Relaxed structures: Pm-3m ZrIr3(100) on Fm-3m PaAs(100)

1 cell of ZrIr3(100) on 1 of PaAs(100), with [001] along [011]; the film is strained by +3.4% and +3.4% in the plane and −2.6% along its normal. The learned potential PET-MAD placed the film on the substrate, for up to three pairs of terminations. DFT then relaxed up to 6 Å on each side of the interface, with the rest of the substrate held and the rest of the film rigid, and the same atoms of each slab alone.

The interface (4 As, 9 Ir, 4 Pa and 3 Zr atoms), relaxed in r2SCAN+rVV10:
20
Lattice="4.0782 0 0 0 4.0782 0 0 0 33.6" pbc="T T F"
As 0.005 4.049 6.652
Pa 2.049 2.017 7.022
Pa 0.011 0 9.652
As 2.045 2.04 9.761
As 0.007 0.004 12.498
Pa 2.046 2.043 12.648
Pa 0.005 0.006 15.361
As 2.044 2.045 15.594
Ir 2.049 0.007 17.418
Ir 0.01 2.046 17.418
Ir 2.05 2.047 19.296
Zr 0.009 0.007 19.398
Ir 2.049 0.007 21.253
Ir 0.01 2.046 21.253
Zr 0.007 0.009 23.136
Ir 2.05 2.046 23.182
Ir 2.052 0.007 25.124
Ir 0.016 2.044 25.124
Ir 2.055 2.042 26.936
Zr 0.013 0.009 26.979

The strained slab of Pm-3m ZrIr3(100) alone (9 Ir and 3 Zr atoms), relaxed in r2SCAN+rVV10:
12
Lattice="4.0782 0 0 0 4.0782 0 0 0 23.04" pbc="T T F"
Ir 2.052 0.007 6.803
Ir 0.011 2.052 6.803
Zr 0.012 0.011 8.603
Ir 2.051 2.049 8.555
Ir 2.05 0.01 10.547
Ir 0.012 2.049 10.547
Zr 0.009 0.011 12.39
Ir 2.052 2.048 12.436
Ir 2.054 0.01 14.378
Ir 0.018 2.047 14.378
Zr 0.015 0.011 16.232
Ir 2.057 2.045 16.19

The interface (4 As, 9 Ir, 4 Pa and 3 Zr atoms), relaxed in r2SCAN+rVV10:
20
Lattice="4.0782 0 0 0 4.0782 0 0 0 34.56" pbc="T T F"
As 0.005 4.049 6.884
Pa 2.049 2.017 7.254
Pa 0.011 0 9.884
As 2.045 2.04 9.993
Pa 2.046 2.041 12.771
As 0.007 0.002 12.909
As 2.043 2.04 15.596
Pa 0.004 0.001 15.921
Zr 2.043 2.039 18.321
Ir 0.004 0 18.397
Ir 2.043 0 20.16
Ir 0.004 2.039 20.16
Zr 2.042 2.039 22.136
Ir 0.003 4.077 22.13
Ir 2.043 0.001 24.006
Ir 0.003 2.038 24.005
Zr 2.046 2.042 25.931
Ir 0.003 4.077 25.985
Ir 2.043 0.002 27.718
Ir 0.009 2.034 27.718

The strained slab of Pm-3m ZrIr3(100) alone (9 Ir and 3 Zr atoms), relaxed in r2SCAN+rVV10:
12
Lattice="4.0782 0 0 0 4.0782 0 0 0 23.04" pbc="T T F"
Zr 2.039 2.034 6.874
Ir 0.001 4.071 6.942
Ir 0.001 2.033 8.679
Ir 2.04 4.072 8.679
Zr 2.04 2.034 10.649
Ir 0.001 4.072 10.679
Ir 0 2.033 12.52
Ir 2.04 4.074 12.521
Zr 2.043 2.037 14.446
Ir 0.001 4.071 14.499
Ir 0.006 2.029 16.232
Ir 2.04 4.075 16.232
